Relaxed structures: amorphous SiO2/HfO2 with an oxide layer of 75% B and 25% Ta

Each slab has the added oxide between SiO2 below and HfO2 above. Learned potentials melted, quenched and relaxed it. DFT then relaxed only its middle, for up to 12 steps.

A slab (B6Hf24O110Si24Ta2), relaxed in r2SCAN:
166
Lattice="10.5 0 0 0 10.5 0 0 0 29" pbc="T T F"
O 2.996 5.014 5.074
O 5.246 6.572 5.414
O 5.366 3.873 5.474
Si 4.455 5.193 5.776
O 0.257 4.085 6.038
O 7.318 8.254 6.009
Si 1.819 4.564 6.141
O 7.016 1.911 6.213
O 10.146 8.079 6.363
Si 5.887 7.631 6.499
O 3.101 0.407 6.595
Si 5.922 2.995 6.734
O 2.465 3.141 6.662
O 1.563 6.036 6.804
Si 8.675 8.676 6.847
O 4.772 8.794 6.752
O 8.685 10.321 6.895
Si 8.118 1.306 7.247
Si 0.922 7.451 7.244
O 2.119 8.527 7.181
Si 3.167 1.871 7.343
Si 3.418 9.474 7.328
O 9.255 2.443 7.358
O 4.248 5.209 7.434
O 4.739 2.2 7.491
Si 10.026 3.853 7.491
O 6.521 4.073 7.825
O 9.201 5.213 7.892
O 6.17 6.789 7.872
Si 5.619 5.339 8.345
O 8.483 7.932 8.272
O 0.644 3.569 8.645
O 7.323 1.287 8.662
O 0.328 7.123 8.737
O 2.486 1.594 8.798
Si 9.276 6.598 8.791
O 3.622 9.763 8.93
Si 2.751 0.316 9.794
O 5.164 5.064 9.846
Si 6.513 1.312 10.045
O 5.294 2.37 9.982
Si 1.312 3.594 10.138
O 2.943 3.666 10.145
O 6.132 10.243 10.214
O 8.82 6.371 10.328
O 1.282 10.349 10.334
Si 4.514 3.697 10.488
O 0.689 2.313 10.902
O 0.925 4.903 11.046
O 6.715 7.737 11.047
O 3.587 0.551 11.165
Si 0.504 0.793 11.419
O 7.353 1.729 11.391
Si 6.188 9.197 11.448
O 9.476 0.294 11.524
Si 7.764 6.608 11.541
O 7.093 5.159 11.763
O 4.694 9.084 12.047
O 4.775 3.822 12.067
B 3.797 10.104 12.17
Si 8.133 0.659 12.336
O 7.196 9.861 12.55
Si 1.208 5.26 12.604
Si 5.973 4.639 12.799
O 1.035 0.717 12.937
O 2.681 5.903 12.892
O 8.296 7.071 13.019
O 0.149 6.313 13.175
O 3.13 10.228 13.304
B 2.278 0.785 13.505
O 1.062 3.888 13.474
O 5.279 5.941 13.485
O 8.393 1.294 13.834
O 6.634 3.663 13.857
Si 3.785 5.871 14.083
Si 9.357 6.521 14.119
O 2.671 1.88 14.176
O 3.639 4.441 14.891
B 9.132 0.935 15.019
O 8.931 5.219 15.023
Ta 2.038 3.481 15.053
O 3.57 7.057 15.168
O 9.73 10.263 15.174
Hf 7.12 2.625 15.382
O 9.775 7.456 15.417
O 3.883 10.195 15.793
O 5.718 1.289 15.863
O 8.967 1.908 15.97
O 1.121 4.946 15.988
B 5.217 10.463 16.062
B 4.17 7.133 16.413
O 1.769 9.22 16.422
B 3.125 9.245 16.424
O 1.584 2.351 16.503
O 6.094 9.545 16.538
Hf 9.961 5.588 16.737
Hf 10.283 9.07 16.662
O 5.007 6.16 16.867
O 6.689 3.632 16.971
O 3.87 8.261 17.199
O 9.966 3.868 17.913
O 8.57 8.89 17.905
O 10.309 0.243 18.014
O 4.38 3.843 18.014
O 0.091 7.207 17.957
O 4.505 0.497 18.14
Hf 0.464 2.104 18.053
O 8.049 5.643 18.217
Hf 5.668 2.202 18.291
Ta 5.935 5.358 18.337
Hf 5.991 9.307 18.552
O 7.111 0.789 18.663
O 6.364 7.243 18.827
O 2.034 2.18 19.294
O 6.817 3.7 19.364
Hf 8.425 7.475 19.402
O 2.095 9.142 19.425
Hf 8.785 0.047 19.459
O 2.075 5.612 19.489
Hf 3.237 0.265 19.642
Hf 3.209 3.993 19.612
Hf 8.748 4.04 19.554
Hf 1.214 7.422 19.669
O 9.596 2.114 19.864
O 4.838 5.383 19.937
O 4.569 2.167 20.069
O 9.753 5.788 20.105
O 10.018 8.822 20.091
O 7.414 9.144 20.059
O 4.669 9.386 20.077
O 3.375 0.388 21.696
O 8.626 0.388 21.685
O 3.376 3.866 21.694
O 8.627 3.865 21.686
O 3.389 7.376 21.691
O 8.64 7.376 21.681
O 0.656 0.378 21.892
O 5.904 0.378 21.891
O 0.656 3.872 21.892
O 5.905 3.872 21.891
O 0.667 7.375 21.882
O 5.915 7.376 21.879
Hf 4.788 2.126 22.182
Hf 10.04 2.124 22.175
Hf 4.8 5.624 22.173
Hf 10.053 5.623 22.169
Hf 4.8 9.126 22.175
Hf 10.052 9.125 22.167
Hf 2.13 0.376 23.283
Hf 7.383 0.377 23.274
Hf 2.131 3.871 23.282
Hf 7.383 3.871 23.275
Hf 2.138 7.374 23.276
Hf 7.389 7.375 23.267
O 3.434 5.624 23.646
O 8.684 5.623 23.637
O 3.434 9.127 23.647
O 8.685 9.128 23.636
O 0.982 2.124 23.705
O 3.426 2.127 23.663
O 6.235 2.126 23.703
O 8.677 2.126 23.654
O 0.993 5.628 23.699
O 6.245 5.629 23.695
O 0.992 9.121 23.698
O 6.246 9.123 23.697

A slab (B6Hf24O110Si24Ta2), relaxed in r2SCAN:
166
Lattice="10.5 0 0 0 10.5 0 0 0 29" pbc="T T F"
O 10.183 8.895 5.202
O 0.717 1.18 5.425
O 9.416 6.224 5.473
O 10.373 3.712 5.551
O 7.665 4.291 5.822
O 4.187 0.811 5.92
Si 0.645 10.102 5.897
O 5.076 3.48 5.965
Si 9.2 7.764 5.968
O 7.568 8.087 6.022
O 2.51 2.918 6.102
Si 9.216 4.729 6.127
O 2.205 9.547 6.053
Si 0.905 2.618 6.228
O 4.89 8.663 6.375
Si 3.995 2.358 6.494
O 5.842 6.102 6.532
Si 6.223 4.49 6.57
Si 3.746 9.859 6.593
Si 6.169 7.696 6.831
O 10.27 10.38 7.23
O 9.73 7.758 7.503
O 0.59 2.769 7.848
O 9.373 4.705 7.757
O 4.166 2.169 8.114
O 6.368 3.982 8.098
Si 9.988 9.17 8.244
O 3.679 10.112 8.213
O 6.127 0.39 8.395
O 6.428 7.874 8.454
Si 10.389 3.931 8.769
Si 4.596 0.791 8.876
O 0.977 9.071 8.864
O 8.571 9.499 8.921
O 1.188 4.754 9.338
O 4.076 4.8 9.545
Si 7.242 10.315 9.454
Si 5.761 4.63 9.554
O 9.379 3.384 9.907
Si 6.803 7.609 9.983
O 7.801 1.215 10.058
Si 2.549 5.242 10.134
O 6.15 6.116 10.143
O 2.29 6.903 10.218
Si 1.423 8.334 10.323
O 6.498 9.194 10.447
O 4.615 0.859 10.457
O 6.67 3.606 10.509
Si 8.05 2.73 10.556
O 8.259 7.424 10.662
O 2.268 9.53 11.028
O 0.107 8.071 11.272
O 2.521 4.412 11.542
Si 9.071 8.308 11.777
O 2.054 1.736 11.865
Si 4.885 1.079 12.049
O 8.751 9.892 11.971
O 8.55 2.455 12.113
Si 2.315 0.131 12.219
O 4.495 2.648 12.225
Si 2.913 3.069 12.379
O 6.361 0.719 12.561
O 3.829 0.111 12.803
Ta 8.178 0.924 13.09
O 8.523 7.684 13.192
O 1.2 10.177 13.287
O 6.411 5.918 13.5
O 2.769 3.353 13.95
Si 7.868 6.494 14.044
B 0.52 0.435 14.185
O 9.667 0.422 14.233
O 9.061 5.547 14.478
O 7.614 1.894 14.671
Si 5.555 6.035 14.924
O 1.194 1.313 15.012
O 1.409 6.13 15
O 4.261 6.996 15.045
O 4.906 1.549 15.377
O 9.586 3.049 15.394
B 8.196 2.767 15.532
O 5.119 4.625 15.545
O 6.99 6.869 15.503
Hf 3.804 3.105 15.609
Si 0.44 2.359 15.992
Hf 10.33 5.4 16.02
O 1.886 8.75 15.988
Ta 2.608 7.052 16.064
O 1.27 3.782 16.157
O 5.34 9.789 16.159
B 5.431 0.646 16.263
O 7.587 3.419 16.521
O 8.403 8.313 16.832
B 7.672 7.05 16.894
O 8.583 5.943 17.092
O 0.593 6.922 17.339
O 0.25 1.726 17.434
O 3.02 2.505 17.358
O 5.898 1.075 17.519
O 2.958 5.579 17.544
O 3.451 7.979 17.749
O 6.616 6.92 17.864
B 9.112 8.738 17.91
O 10.073 9.734 17.904
Hf 1.558 9.181 17.998
O 3.146 10.466 17.972
O 10.286 4.562 18.122
Hf 4.931 9.467 18.099
Hf 1.806 3.938 18.252
Hf 8.018 4.241 18.3
O 6.82 9.529 18.872
O 8.575 2.457 18.998
O 6.241 3.461 19.061
O 8.988 8.004 19.113
Hf 6.894 1.135 19.316
Hf 10.246 1.217 19.332
Hf 10.383 6.421 19.253
Hf 3.116 1.435 19.352
O 3.892 3.342 19.396
B 5.04 4.03 19.378
Hf 3.32 6.73 19.378
O 1.544 7.84 19.506
O 1.374 2.568 19.641
Hf 6.931 7.638 19.661
O 4.93 8.015 19.732
O 1.448 0.066 19.796
O 4.972 5.349 19.826
O 4.93 0.449 19.861
O 1.637 5.348 19.852
O 8.47 5.567 19.867
O 8.596 0.222 19.999
O 3.266 1.389 21.539
O 6.765 1.387 21.54
O 10.272 1.392 21.541
O 3.264 6.639 21.538
O 6.769 6.636 21.536
O 10.276 6.641 21.539
O 3.263 4.112 21.736
O 6.765 4.109 21.733
O 10.266 4.112 21.733
O 3.267 9.362 21.739
O 6.766 9.359 21.733
O 10.268 9.362 21.738
Hf 1.515 5.229 22.022
Hf 5.013 5.224 22.018
Hf 8.514 5.224 22.02
Hf 1.517 10.477 22.026
Hf 5.015 10.475 22.024
Hf 8.515 10.474 22.025
Hf 3.262 2.639 23.125
Hf 6.763 2.638 23.124
Hf 10.265 2.641 23.125
Hf 3.266 7.888 23.125
Hf 6.766 7.886 23.122
Hf 10.269 7.89 23.127
O 1.516 1.347 23.498
O 5.014 1.342 23.498
O 8.511 1.343 23.496
O 5.014 3.784 23.546
O 8.514 3.785 23.547
O 1.516 6.595 23.498
O 5.017 6.59 23.491
O 8.517 6.593 23.491
O 5.018 9.032 23.55
O 1.512 3.789 23.551
O 1.518 9.038 23.555
O 8.514 9.034 23.55

A slab (B6Hf24O110Si24Ta2), relaxed in r2SCAN:
166
Lattice="10.5 0 0 0 10.5 0 0 0 29" pbc="T T F"
O 1.71 0.561 5.22
O 2.025 3.406 5.347
O 2.77 6.049 5.61
O 9.518 6.581 5.6
O 8.828 3.955 5.658
O 4.935 7.755 5.723
O 2.35 8.626 5.728
O 10.242 9.147 5.694
Si 1.447 2 5.941
O 10.325 1.927 6.063
Si 1.227 9.735 6.063
O 7.623 1.511 6.168
Si 3.375 7.465 6.178
Si 2.111 4.739 6.323
O 7.717 8.217 6.274
Si 8.882 2.516 6.435
Si 9.522 5.212 6.442
Si 9.323 7.994 6.382
Si 6.15 8.318 6.694
O 0.576 4.932 6.822
O 5.924 9.937 6.787
Si 6.875 0.625 7.334
O 2.175 1.933 7.398
O 3.033 4.495 7.619
O 1.116 10.161 7.653
O 8.635 5.38 7.81
O 3.365 7.484 7.803
O 9.944 7.774 7.888
O 8.842 2.826 8.033
O 5.944 7.46 8.074
O 8.086 10.448 8.18
O 5.98 1.523 8.327
Si 1.67 0.915 8.55
Si 8.258 4.146 8.785
Si 4.543 7.228 8.893
O 6.67 3.954 9.008
O 0.178 1.293 9.151
Si 3.389 4.437 9.191
Si 9.259 0.445 9.295
Si 5.795 2.661 9.454
O 4.27 3.126 9.486
O 4.261 5.77 9.544
Si 10.111 8.044 9.461
O 2.725 0.608 9.68
O 9.662 9.521 9.895
O 1.141 7.887 10.013
O 4.567 8.369 10.027
O 2.106 4.213 10.177
O 8.945 4.214 10.236
O 8.506 1.296 10.415
O 9.168 7.087 10.375
O 6.166 2.164 10.957
Si 2.551 0.506 11.302
Si 7.532 1.604 11.639
Si 1.831 3.562 11.649
Si 1.442 8.306 11.579
Si 4.29 8.753 11.576
O 1.386 9.944 11.706
O 2.244 1.998 11.815
Si 9.214 4.094 11.827
O 3.948 10.337 11.759
O 0.276 3.718 12.03
Si 9.238 7.111 12.004
O 2.964 7.865 11.958
O 7.25 0.231 12.447
O 0.262 7.574 12.431
O 5.646 8.518 12.399
O 8.27 2.861 12.451
O 8.917 5.577 12.456
O 8.211 8.188 12.641
O 2.779 4.37 12.707
Si 6.991 9.201 12.988
O 5.119 5.71 14.255
Ta 3.467 4.797 14.398
O 2.684 8.648 14.618
O 6.787 9.32 14.594
O 9.437 4.245 14.792
O 3.905 0.254 15.034
O 8.925 0.451 14.967
O 2.189 5.821 15.177
O 6.697 1.702 15.317
O 3.738 3.201 15.258
O 7.234 6.16 15.303
B 5.971 5.698 15.378
B 3.307 9.59 15.362
B 10.215 0.466 15.585
Hf 8.718 2.556 15.594
O 10.239 7.425 15.67
O 0.069 1.748 15.84
O 0.286 9.786 15.923
Hf 9.045 5.738 15.964
Hf 4.794 1.68 16.088
Ta 7.427 10.264 16.105
Hf 1.873 7.592 16.178
O 5.412 5.132 16.497
B 10.051 8.657 16.522
O 3.248 9.199 16.726
O 8.645 8.96 16.764
O 8.379 3.977 17.016
O 5.776 10.482 17.118
O 8.151 1.245 17.365
O 2.892 6.712 17.628
O 0.406 8.318 17.712
O 3.435 1.228 17.809
O 5.612 2.569 17.859
O 10.149 5.788 17.856
O 7.361 6.068 18.216
Hf 5.842 4.579 18.366
Hf 4.119 9.821 18.407
O 5.242 8.167 18.805
Hf 9.026 4.426 18.875
Hf 6.993 1.438 18.973
O 3.968 4.168 19.102
O 7.213 9.708 19.128
Hf 0.115 7.184 19.35
O 7.32 3.449 19.402
Hf 3.545 6.958 19.436
Hf 3.636 2.302 19.457
O 10.356 3.111 19.518
Hf 7.019 7.511 19.519
O 2.805 8.827 19.458
B 8.484 9.795 19.62
O 9.063 8.565 19.759
O 5.123 0.86 19.899
O 8.857 0.559 20.023
O 5.487 6.031 20.018
O 1.708 1.659 20.074
O 8.995 6.029 20.125
O 1.738 6.197 20.076
B 0.527 2.302 20.316
O 0.118 2.084 21.694
O 3.624 2.08 21.7
O 7.125 2.087 21.705
O 0.123 7.33 21.69
O 3.633 7.328 21.695
O 7.14 7.335 21.699
O 0.128 4.801 21.892
O 3.63 4.801 21.896
O 7.129 4.807 21.902
O 0.126 10.056 21.884
O 3.631 10.053 21.887
O 7.13 10.057 21.895
Hf 1.877 0.668 22.173
Hf 5.38 0.671 22.186
Hf 8.877 0.675 22.179
Hf 1.879 5.914 22.177
Hf 5.38 5.919 22.184
Hf 8.882 5.923 22.181
Hf 0.125 3.331 23.284
Hf 3.625 3.33 23.288
Hf 7.127 3.337 23.292
Hf 0.129 8.584 23.274
Hf 3.631 8.582 23.278
Hf 7.135 8.585 23.284
O 1.87 2.034 23.649
O 1.879 7.287 23.643
O 5.372 2.037 23.662
O 8.878 2.042 23.657
O 1.877 4.478 23.711
O 5.374 4.48 23.716
O 8.879 4.485 23.713
O 5.385 7.287 23.654
O 8.889 7.291 23.656
O 1.88 9.728 23.699
O 5.38 9.728 23.708
O 8.882 9.735 23.706

A slab (B6Hf24O110Si24Ta2), relaxed in r2SCAN:
166
Lattice="10.5 0 0 0 10.5 0 0 0 29" pbc="T T F"
O 8.546 9.016 5.162
O 9.991 1.163 5.359
O 8.214 6.169 5.392
O 1.482 3.083 5.788
O 9.409 3.753 5.805
Si 7.879 7.685 5.926
Si 9.007 10.452 5.914
O 6.736 4.058 5.988
O 7.59 0.715 6.131
Si 10.462 2.546 6.148
O 2.165 5.665 6.071
O 6.249 7.796 6.081
Si 8.198 4.75 6.235
O 4.088 3.887 6.408
O 3.49 7.952 6.375
Si 2.477 4.132 6.556
O 5.176 10.099 6.597
Si 4.969 8.501 6.819
Si 5.566 3.624 7.036
Si 2.273 7.023 6.969
O 0.841 7.789 7.018
Si 6.334 0.602 7.149
O 9.816 9.944 7.239
O 5.664 2.043 7.349
O 8.616 7.689 7.363
O 10.492 2.224 7.731
Si 10.016 8.405 7.74
O 8.33 4.993 7.852
O 2.137 4.033 8.14
O 5.89 4.426 8.435
O 4.992 8.235 8.408
O 6.987 0.029 8.514
O 2.608 6.528 8.494
Si 7.31 4.896 9.116
Si 0.1 1.623 9.201
Si 2.395 5.147 9.264
O 10.117 8.039 9.275
O 0.909 0.236 9.368
O 9.066 1.438 9.618
O 2.74 9.063 9.735
Si 7.825 0.461 9.815
Si 4.315 8.696 9.904
O 7.12 6.235 10.041
O 3.683 4.616 10.055
O 0.88 2.614 10.178
O 7.97 3.856 10.207
O 1.127 5.214 10.278
O 8.408 9.633 10.524
O 6.759 1.349 10.614
Si 1.623 9.888 10.552
O 4.871 10.128 10.574
Si 9.587 8.53 10.704
O 4.321 7.5 11.018
Si 0.929 3.866 11.175
Si 5.339 1.022 11.312
O 4.487 2.429 11.332
O 0.505 8.989 11.326
Si 3.818 3.922 11.51
Si 7.546 6.546 11.605
O 8.915 7.398 11.612
O 2.245 0.29 11.783
Si 8.439 3.849 11.774
O 10.046 3.878 11.975
O 2.285 3.713 12.067
O 4.627 5.093 12.323
O 7.872 5.201 12.426
Si 4.765 6.754 12.433
O 0.032 0.823 12.49
O 6.351 7.203 12.462
B 1.402 0.779 12.749
O 7.816 2.686 12.68
O 5.834 0.795 12.853
B 9.725 0.018 13.245
O 8.377 0.179 13.236
Si 7.282 1.347 13.356
O 4.104 7.227 13.819
O 1.83 1.277 13.934
O 10.263 9.454 13.921
B 1 2.204 14.615
O 1.582 3.415 14.776
B 1.054 4.689 14.819
O 10.196 4.875 14.798
O 1.922 5.733 14.828
O 7.023 1.657 14.969
O 10.277 1.864 15.089
O 8.565 7.676 15.314
B 6.12 0.611 15.422
O 6.694 9.902 15.407
O 4.8 0.843 15.651
Hf 3.21 6.924 15.684
Ta 10.4 8.769 15.675
O 1.884 9.068 15.807
Hf 8.933 5.735 16.005
O 6.81 5.848 16.039
Hf 6.623 8.046 16.005
O 4.539 8.506 16.291
Hf 8.873 1.684 16.531
O 4.527 5.655 16.481
O 0.138 6.982 16.473
O 9.649 10.084 16.627
Hf 3.516 10.217 16.579
B 5.786 5.283 16.823
O 8.591 3.687 16.957
O 1.58 4.423 17.419
O 7.283 1.072 17.604
O 2.359 1.241 17.675
O 2.463 7.198 17.709
O 7.124 8.108 17.806
O 6.094 4.482 17.917
O 8.964 5.973 18.021
O 10.092 1.881 18.087
Ta 1.121 2.912 18.34
Hf 0.656 6.246 18.375
O 4.662 10.399 18.391
Hf 8.459 4.225 18.985
Hf 6.418 0.801 19.244
O 10.167 7.827 19.159
O 10.431 4.247 19.265
Hf 8.257 7.719 19.408
Hf 3.215 0.832 19.509
Hf 3.327 7.49 19.491
O 4.763 2.235 19.603
O 4.639 6.037 19.667
Hf 5.342 4.225 19.784
O 7.203 2.78 19.893
O 2.565 9.458 19.912
O 2.023 2.494 19.957
O 7.42 5.821 19.982
O 1.914 6.239 19.998
O 7.284 9.584 19.977
O 3.446 0.768 21.621
O 8.698 0.77 21.63
O 3.444 4.272 21.623
O 8.695 4.273 21.63
O 3.446 7.77 21.621
O 8.697 7.769 21.628
O 0.918 0.775 21.821
O 6.17 0.777 21.82
O 0.916 4.274 21.818
O 6.169 4.276 21.821
O 0.919 7.774 21.82
O 6.171 7.776 21.823
Hf 2.032 2.526 22.105
Hf 7.284 2.526 22.113
Hf 2.033 6.024 22.106
Hf 7.285 6.025 22.114
Hf 2.034 9.524 22.106
Hf 7.286 9.526 22.113
Hf 4.697 0.774 23.206
Hf 9.95 0.774 23.213
Hf 4.697 4.274 23.207
Hf 9.95 4.274 23.212
Hf 4.697 7.774 23.208
Hf 9.949 7.774 23.212
O 0.595 2.526 23.634
O 3.402 2.523 23.576
O 5.843 2.525 23.634
O 8.654 2.526 23.585
O 0.597 6.024 23.632
O 3.404 6.026 23.578
O 5.844 6.024 23.635
O 8.655 6.026 23.588
O 0.596 9.526 23.633
O 3.404 9.522 23.579
O 5.844 9.527 23.634
O 8.656 9.522 23.587

A slab (B6Hf24O110Si24Ta2), relaxed in r2SCAN:
166
Lattice="10.5 0 0 0 10.5 0 0 0 29" pbc="T T F"
O 1.194 2.421 5.211
O 9.444 0.815 5.571
O 3.773 2.955 5.636
O 1.853 4.984 5.594
O 1.628 7.661 5.689
O 5.391 8.342 5.845
Si 2.246 3.444 5.929
O 3.962 6.274 5.915
O 7.312 9.922 5.87
O 5.031 0.62 5.985
Si 0.433 1.247 6.033
O 1.341 10.381 5.99
O 9.752 8.802 6.16
Si 2.404 6.354 6.284
O 6.418 5.698 6.416
Si 0.856 8.887 6.427
Si 8.786 10.09 6.422
Si 4.861 2.137 6.543
Si 5.823 9.786 6.459
O 6.269 3.005 6.555
Si 5.295 6.881 6.559
Si 6.443 4.4 7.408
O 0.125 1.775 7.536
O 2.088 3.343 7.528
O 2.34 6.485 7.913
O 1.108 8.76 8.025
O 8.699 10.322 8.038
O 4.353 1.982 8.095
O 5.719 9.681 8.087
O 5.27 7.155 8.161
O 5.158 4.375 8.404
O 7.704 4.504 8.439
Si 0.986 2.712 8.516
Si 1.553 7.498 8.926
Si 5.941 8.342 9.016
Si 4.373 3.2 9.171
O 0.121 3.906 9.164
O 0.238 6.676 9.385
O 7.515 8.55 9.406
Si 8.126 10.066 9.529
O 1.638 1.736 9.631
O 3.118 3.949 9.862
O 7.008 0.668 9.996
Si 7.705 4.604 10.11
Si 0.093 5.233 10.114
O 2.551 7.777 10.135
O 5.123 2.554 10.419
O 5.345 7.953 10.474
O 9.087 5.221 10.682
O 6.508 5.557 10.659
O 9.235 10.155 10.702
O 7.59 3.116 10.754
Si 6.505 1.917 10.902
O 1.637 9.945 10.955
Si 1.625 1.046 11.077
O 1.322 5.183 11.18
Si 2.881 4.743 11.255
Si 5.473 6.594 11.357
O 4.011 5.879 11.486
Si 2.353 8.608 11.493
O 0.269 1.436 11.871
O 2.896 1.452 11.985
Si 9.64 0.295 12.147
O 3.762 8.959 12.21
O 6.099 1.467 12.412
O 3.001 3.761 12.534
O 1.543 7.759 12.621
B 3.033 2.457 12.89
O 6.014 6.971 12.863
O 6.879 9.466 12.904
O 8.486 1.032 12.986
O 10.203 9.626 13.087
Si 6.995 0.531 13.391
B 3.715 9.163 13.554
Si 6.22 8.281 13.803
O 2.583 9.695 14.122
O 3.076 2.21 14.242
Ta 0.655 8.427 14.183
O 4.745 8.805 14.341
O 9.808 7.217 14.394
O 0.967 4.935 14.537
O 3.932 4.995 14.706
O 6.571 0.605 14.94
B 5.084 5.126 15.17
O 6.987 8.164 15.228
Ta 2.152 3.793 15.398
O 6.303 5.249 15.534
O 0.599 10.026 15.543
Hf 2.371 0.618 15.584
O 1.228 2.19 15.843
O 1.285 7.56 15.94
Hf 10.373 6.007 15.976
O 8.874 10.307 16.128
Hf 6.993 9.793 16.387
B 10.101 10.014 16.505
O 8.412 5.778 16.563
O 3.92 1.234 16.732
B 7.063 5.789 16.67
O 3.374 3.951 16.911
O 0.975 4.508 16.882
O 2.75 9.802 17.261
O 5.182 9.735 17.431
B 3.963 0.038 17.608
O 6.301 6.183 17.712
O 10.477 9.597 17.77
O 6.008 2.853 18.045
O 0.337 6.555 18.043
Hf 1.693 8.191 18.072
Hf 4.05 2.602 18.381
O 7.568 9.849 18.439
Hf 2.182 4.974 18.47
O 3.178 6.843 18.496
O 1.975 2.851 18.753
O 4.052 0.558 18.977
O 8.961 1.61 19.067
O 8.987 4.267 19.304
O 3.948 4.483 19.344
Hf 7.354 2.921 19.426
Hf 5.196 6.136 19.393
Hf 5.796 9.919 19.424
Hf 0.11 2.714 19.546
Hf 9.538 9.907 19.571
Hf 9.663 6.203 19.657
O 8.89 7.989 19.752
O 1.013 8.331 19.911
O 0.878 4.785 20.017
O 5.881 7.997 19.985
O 0.656 0.891 20.065
O 6.49 1.17 20.109
O 6.46 4.707 20.069
O 10.196 6.346 21.65
O 4.946 9.843 21.65
O 10.196 9.846 21.649
O 4.947 2.843 21.652
O 10.197 2.844 21.651
O 4.946 6.346 21.651
O 2.225 2.837 21.847
O 7.475 2.838 21.848
O 2.225 6.336 21.846
O 7.475 6.336 21.849
O 2.225 9.837 21.846
O 7.474 9.837 21.846
Hf 1.111 1.087 22.136
Hf 6.362 1.086 22.134
Hf 1.112 4.587 22.135
Hf 6.362 4.588 22.136
Hf 1.112 8.087 22.133
Hf 6.362 8.087 22.135
Hf 3.697 2.836 23.237
Hf 8.948 2.837 23.236
Hf 3.697 6.336 23.236
Hf 8.948 6.337 23.235
Hf 3.698 9.835 23.235
Hf 8.948 9.837 23.235
O 4.993 1.089 23.607
O 10.243 1.092 23.608
O 4.992 4.591 23.608
O 10.243 4.592 23.605
O 4.993 8.091 23.608
O 10.243 8.092 23.606
O 2.553 1.086 23.661
O 7.803 1.087 23.659
O 2.552 4.586 23.661
O 7.802 4.587 23.663
O 2.552 8.085 23.659
O 7.803 8.087 23.66
